Relaxed surfaces of Si2N3H (P63/m)

Miller indices refer to the conventional cell with roughly a = 13.2 Å, c = 2.9 Å. A slab's termination, or an adsorbate's site, needn't be the most stable one. Unless it was free, the lattice is the bulk crystal's, which may come from another functional.

A (0001) slab (24 H, 72 N and 48 Si atoms), relaxed in r2SCAN+rVV10 with the first 72 atoms held:
144
Lattice="13.287 0 0 -6.6435 11.5069 0 0 0 23.8785" pbc="T T F"
N 4.55 0.003 9.762
H 3.553 0.16 9.762
Si 5.505 1.427 9.762
N 8.708 2.423 9.762
N 4.387 2.754 9.762
H 11.372 2.998 9.762
N 11.009 3.939 9.762
Si 9.299 4.054 9.762
Si -1.148 5.223 9.762
Si 5.127 6.026 9.762
N 1.926 6.348 9.762
N 6.835 6.33 9.762
N -2.108 6.665 9.762
N 4.371 7.565 9.762
Si 2.694 7.901 9.762
H 5.005 8.35 9.762
Si -1.546 9.89 9.762
N 0.183 10 9.762
N 6.461 1.506 11.214
Si 8.189 1.617 11.214
H 1.638 3.157 11.214
Si 3.949 3.606 11.214
N 2.273 3.942 11.214
N 8.752 4.842 11.214
N -0.191 5.177 11.214
N 4.718 5.158 11.214
Si 1.516 5.481 11.214
Si 7.792 6.284 11.214
Si -2.655 7.453 11.214
N -4.366 7.568 11.214
H -4.728 8.509 11.214
N 2.256 8.753 11.214
N -2.065 9.084 11.214
Si 1.139 10.08 11.214
H 3.09 11.347 11.214
N 2.093 11.504 11.214
N 4.55 0.003 12.665
H 3.553 0.16 12.665
Si 5.505 1.427 12.665
N 8.708 2.423 12.665
N 4.387 2.754 12.665
H 11.372 2.998 12.665
N 11.009 3.939 12.665
Si 9.299 4.054 12.665
Si -1.148 5.223 12.665
Si 5.127 6.026 12.665
N 1.926 6.348 12.665
N 6.835 6.33 12.665
N -2.108 6.665 12.665
N 4.371 7.565 12.665
Si 2.694 7.901 12.665
H 5.005 8.35 12.665
Si -1.546 9.89 12.665
N 0.183 10 12.665
N 6.461 1.506 14.116
Si 8.189 1.617 14.116
H 1.638 3.157 14.116
Si 3.949 3.606 14.116
N 2.273 3.942 14.116
N 8.752 4.842 14.116
N -0.191 5.177 14.116
N 4.718 5.158 14.116
Si 1.516 5.481 14.116
Si 7.792 6.284 14.116
Si -2.655 7.453 14.116
N -4.366 7.568 14.116
H -4.728 8.509 14.116
N 2.256 8.753 14.116
N -2.065 9.084 14.116
Si 1.139 10.08 14.116
H 3.09 11.347 14.116
N 2.093 11.504 14.116
H -1.863 3.282 6.103
H 4.733 8.253 6.103
H -2.87 11.479 6.103
N -2.27 4.158 6.411
N 4.177 7.462 6.411
N -1.908 11.393 6.411
N 8.834 2.411 6.904
N 4.314 2.651 6.904
N 1.689 6.338 6.852
N 6.782 6.445 6.904
N -1.999 6.875 6.852
N 0.31 9.801 6.852
Si 5.263 1.374 7.094
Si 9.466 3.87 7.094
Si -1.332 5.44 7.056
Si 5.202 6.262 7.094
Si 2.598 7.633 7.056
Si -1.266 9.94 7.056
H 1.626 3.174 7.944
H -4.708 8.511 7.944
H 3.081 11.328 7.944
Si 8.233 1.595 8.243
Si 3.908 3.579 8.243
N 2.23 3.93 8.235
Si 7.789 6.333 8.243
N -4.355 7.611 8.235
N 2.125 11.473 8.235
N 6.469 1.378 8.3
N 8.859 4.913 8.3
N -0.243 5.06 8.308
N 4.603 5.216 8.3
Si 1.465 5.467 8.261
Si -2.641 7.505 8.261
N 2.383 8.766 8.308
N -2.139 9.188 8.308
Si 1.177 10.042 8.261
N 4.519 0.034 15.643
Si 5.467 1.465 15.617
N 8.783 2.319 15.571
N 4.261 2.741 15.571
N 10.999 3.896 15.643
Si 9.285 4.002 15.617
Si -1.146 5.174 15.636
Si 5.179 6.04 15.617
N 2.041 6.291 15.579
N 6.887 6.447 15.571
N -2.215 6.594 15.579
N 4.413 7.577 15.643
Si 2.735 7.928 15.636
Si -1.59 9.912 15.636
N 0.175 10.128 15.579
H 3.562 0.179 15.935
H 11.351 2.996 15.935
H 5.017 8.333 15.935
Si 7.91 1.567 16.823
Si 4.045 3.874 16.823
Si 1.441 5.245 16.784
Si 7.975 6.067 16.823
Si -2.822 7.637 16.784
Si 1.381 10.133 16.784
N 6.334 1.706 17.026
N 8.643 4.632 17.026
N -0.138 5.062 16.975
N 4.954 5.169 17.026
N 2.329 8.856 16.975
N -2.191 9.096 16.975
N 8.551 0.114 17.468
N 2.466 4.045 17.468
N 8.913 7.349 17.468
H 9.514 0.028 17.775
H 1.911 3.254 17.775
H 8.506 8.225 17.775

A (10-10) slab (6 H, 18 N and 12 Si atoms), relaxed in r2SCAN+rVV10 with the first 18 atoms held:
36
Lattice="2.9024 0 0 0 13.287 0 0 0 25.2213" pbc="T T F"
Si 2.177 3.949 10.463
N 2.177 2.273 10.799
N 0.726 11.009 10.797
Si 0.726 9.299 10.911
N 2.177 8.752 11.699
N 2.177 4.718 12.016
N 2.177 13.096 12.034
Si 0.726 12.139 12.081
Si 2.177 1.516 12.338
Si 0.726 5.127 12.883
Si 2.177 7.792 13.141
N 0.726 1.926 13.206
N 0.726 6.835 13.188
N 0.726 11.179 13.522
Si 2.177 10.632 14.31
N 0.726 4.371 14.422
N 2.177 8.921 14.425
Si 0.726 2.694 14.758
H 0.726 3.477 6.511
N 0.726 4.474 6.654
Si 0.726 5.242 8.088
N 2.177 6.308 8.244
Si 2.177 7.898 8.652
N 0.726 8.575 9.302
N 0.726 4.398 9.626
H 0.726 11.396 9.862
H 2.177 1.659 9.997
H 0.726 4.984 15.224
H 2.177 8.534 15.359
N 2.177 2.246 15.595
N 2.177 11.356 15.919
Si 0.726 12.032 16.57
N 0.726 0.336 16.977
Si 2.177 1.401 17.134
N 2.177 2.17 18.567
H 2.177 3.166 18.71

A (12-30) slab (18 H, 54 N and 36 Si atoms), relaxed in r2SCAN+rVV10 with the first 38 atoms held:
108
Lattice="2.9024 0 0 0 35.1542 0 0 0 26.5303" pbc="T T F"
N 0.726 0.863 10.972
N 2.177 24.247 11.209
Si 0.726 28.337 11.424
Si 0.726 6.887 11.544
N 0.726 3.533 11.652
N 0.726 26.624 11.695
N 2.177 5.957 11.782
Si 2.177 22.669 11.877
H 0.726 0.828 11.98
H 0.726 9.145 12.103
Si 2.177 25.735 12.053
N 2.177 29.008 12.11
Si 2.177 4.288 12.243
N 2.177 17.602 12.257
N 2.177 31.716 12.459
N 0.726 8.254 12.577
N 0.726 22.41 12.801
H 2.177 32.573 12.993
Si 0.726 17.467 13.205
Si 2.177 30.242 13.325
H 0.726 15.137 13.538
N 2.177 25.299 13.729
N 2.177 4.301 13.953
N 0.726 15.993 14.072
Si 0.726 8.267 14.287
N 0.726 30.107 14.274
H 2.177 3.41 14.427
N 0.726 18.701 14.421
H 2.177 11.727 14.55
Si 0.726 21.975 14.477
N 0.726 6.598 14.748
Si 0.726 25.041 14.653
N 2.177 21.085 14.835
N 2.177 9.022 14.878
Si 2.177 5.669 14.986
Si 2.177 19.372 15.107
N 0.726 23.462 15.321
N 2.177 11.692 15.558
H 0.726 15.075 6.6
N 2.177 2.327 6.84
N 0.726 15.662 7.423
N 2.177 18.113 7.647
H 0.726 21.3 7.568
Si 2.177 3.629 7.84
N 2.177 7.13 7.76
N 2.177 30.088 7.939
Si 2.177 1.14 7.966
N 0.726 4.654 7.955
Si 2.177 16.372 8.002
Si 0.726 18.905 8.092
Si 0.726 6.343 8.161
N 0.726 20.584 8.273
N 0.726 0.274 8.435
Si 0.726 29.998 8.75
H 2.177 10.634 8.937
Si 2.177 8.266 9.198
H 0.726 27.682 9.21
N 2.177 2.657 9.411
N 2.177 9.811 9.504
N 2.177 16.479 9.715
N 0.726 7.339 9.844
N 0.726 28.526 9.762
Si 0.726 20.758 9.98
Si 0.726 34.572 10.016
N 0.726 18.886 10.054
N 0.726 31.24 10.1
H 2.177 24.338 10.202
H 2.177 15.637 10.279
N 2.177 33.665 10.308
Si 0.726 2.425 10.359
Si 2.177 17.932 10.608
N 2.177 21.419 10.607
Si 2.177 31.904 10.681
Si 0.726 15.805 15.849
N 0.726 26.291 15.924
Si 0.726 29.778 15.922
Si 2.177 10.13 16.171
N 0.726 14.044 16.222
H 0.726 23.372 16.329
H 0.726 32.072 16.252
N 2.177 16.469 16.431
Si 2.177 13.137 16.515
N 2.177 28.824 16.477
Si 2.177 26.952 16.55
N 2.177 5.216 16.686
N 2.177 19.184 16.768
N 0.726 31.231 16.816
N 0.726 2.744 17.026
N 0.726 9.898 17.119
Si 0.726 4.289 17.332
H 2.177 20.027 17.321
H 0.726 1.921 17.593
Si 2.177 17.711 17.78
N 2.177 12.281 18.095
N 2.177 27.126 18.258
Si 2.177 6.212 18.37
Si 2.177 28.804 18.438
Si 0.726 31.337 18.528
N 2.177 7.901 18.576
Si 0.726 11.415 18.564
N 0.726 17.621 18.592
Si 0.726 8.926 18.69
N 0.726 5.425 18.771
N 0.726 29.596 18.883
H 2.177 26.409 18.962
N 2.177 32.047 19.107
N 0.726 10.228 19.69
H 2.177 32.634 19.931

A (11-20) slab (12 H, 36 N and 24 Si atoms), relaxed in r2SCAN+rVV10 with the first 32 atoms held:
72
Lattice="2.9024 0 0 0 23.0138 0 0 0 26.5436" pbc="T T F"
Si 0.726 5.223 11.099
Si 0.726 12.934 11.089
Si 0.726 9.89 11.496
Si 0.726 17.533 11.467
H 0.726 19.857 11.588
H 0.726 2.998 11.865
N 2.177 16.665 11.876
N 2.177 9.084 12.015
N 0.726 11.51 12.043
N 0.726 6.665 12.059
N 0.726 3.939 12.228
N 0.726 14.261 12.206
N 0.726 19.072 12.223
Si 2.177 7.453 12.605
Si 2.177 15.113 12.644
H 0.726 11.667 13.04
H 2.177 22.854 13.504
Si 0.726 4.054 13.938
Si 0.726 19.408 13.899
N 2.177 7.568 14.316
N 2.177 15.449 14.321
N 2.177 20.26 14.337
N 0.726 2.423 14.529
N 2.177 4.842 14.485
N 2.177 23.011 14.5
H 2.177 8.509 14.679
N 0.726 17.855 14.668
Si 2.177 1.617 15.048
H 2.177 14.664 14.955
Si 2.177 16.988 15.077
Si 2.177 6.284 15.445
Si 2.177 21.587 15.455
H 2.177 11.248 6.809
H 2.177 19.984 7.345
Si 0.726 7.708 7.382
N 2.177 18.986 7.464
N 2.177 3.735 7.602
N 2.177 8.601 7.822
N 2.177 11.411 7.806
N 0.726 13.86 7.879
N 0.726 6.143 7.979
Si 0.726 15.532 7.966
N 2.177 16.311 8.034
H 2.177 2.862 8.114
Si 2.177 5.19 8.395
Si 2.177 12.986 8.391
Si 2.177 10.002 8.824
Si 2.177 18.084 8.79
N 0.726 10.042 9.766
N 0.726 17.866 9.768
N 2.177 13.022 10.106
N 2.177 5.192 10.154
N 0.726 6.315 16.39
N 0.726 21.499 16.438
N 2.177 1.465 16.778
N 2.177 16.655 16.776
Si 0.726 1.505 17.719
Si 0.726 16.437 17.753
Si 0.726 6.317 18.149
Si 0.726 21.535 18.153
H 0.726 8.645 18.43
N 0.726 18.21 18.509
N 2.177 5.364 18.565
Si 2.177 18.989 18.578
N 0.726 0.096 18.738
N 0.726 2.906 18.722
N 2.177 20.661 18.664
N 0.726 7.772 18.941
N 0.726 15.535 19.08
Si 2.177 3.799 19.162
H 0.726 14.537 19.199
H 0.726 0.259 19.735

A (11-20) slab (12 H, 36 N and 24 Si atoms), relaxed in r2SCAN+rVV10 with the first 32 atoms held:
72
Lattice="2.9024 0 0 0 23.0138 0 0 0 26.5436" pbc="T T F"
Si 0.726 5.223 11.099
Si 0.726 12.934 11.089
Si 0.726 9.89 11.496
Si 0.726 17.533 11.467
H 0.726 19.857 11.588
H 0.726 2.998 11.865
N 2.177 16.665 11.876
N 2.177 9.084 12.015
N 0.726 11.51 12.043
N 0.726 6.665 12.059
N 0.726 3.939 12.228
N 0.726 14.261 12.206
N 0.726 19.072 12.223
Si 2.177 7.453 12.605
Si 2.177 15.113 12.644
H 0.726 11.667 13.04
H 2.177 22.854 13.504
Si 0.726 4.054 13.938
Si 0.726 19.408 13.899
N 2.177 7.568 14.316
N 2.177 15.449 14.321
N 2.177 20.26 14.337
N 0.726 2.423 14.529
N 2.177 4.842 14.485
N 2.177 23.011 14.5
H 2.177 8.509 14.679
N 0.726 17.855 14.668
Si 2.177 1.617 15.048
H 2.177 14.664 14.955
Si 2.177 16.988 15.077
Si 2.177 6.284 15.445
Si 2.177 21.587 15.455
H 2.177 11.318 6.815
Si 0.726 7.792 7.338
N 2.177 3.892 7.512
H 2.177 20.133 7.459
N 2.177 19.134 7.552
N 2.177 8.697 7.762
N 2.177 11.487 7.812
N 0.726 13.949 7.92
N 2.177 16.402 7.937
H 2.177 2.987 7.964
N 0.726 6.269 8.047
Si 0.726 15.622 7.955
Si 2.177 5.299 8.402
Si 2.177 13.056 8.406
Si 2.177 10.058 8.814
Si 2.177 18.139 8.796
N 0.726 10.07 9.762
N 0.726 17.83 9.76
N 2.177 13.036 10.116
N 2.177 5.186 10.155
N 0.726 6.321 16.389
N 0.726 21.484 16.428
N 2.177 1.437 16.781
N 2.177 16.691 16.784
Si 0.726 1.449 17.73
Si 0.726 16.382 17.748
Si 0.726 6.208 18.141
Si 0.726 21.465 18.137
N 2.177 5.238 18.496
H 0.726 8.52 18.58
N 0.726 18.118 18.606
Si 2.177 18.899 18.589
N 2.177 20.572 18.624
N 0.726 0.02 18.732
N 0.726 2.81 18.782
N 0.726 7.615 19.031
N 0.726 15.387 18.991
H 0.726 14.388 19.085
Si 2.177 3.715 19.205
H 0.726 0.189 19.728
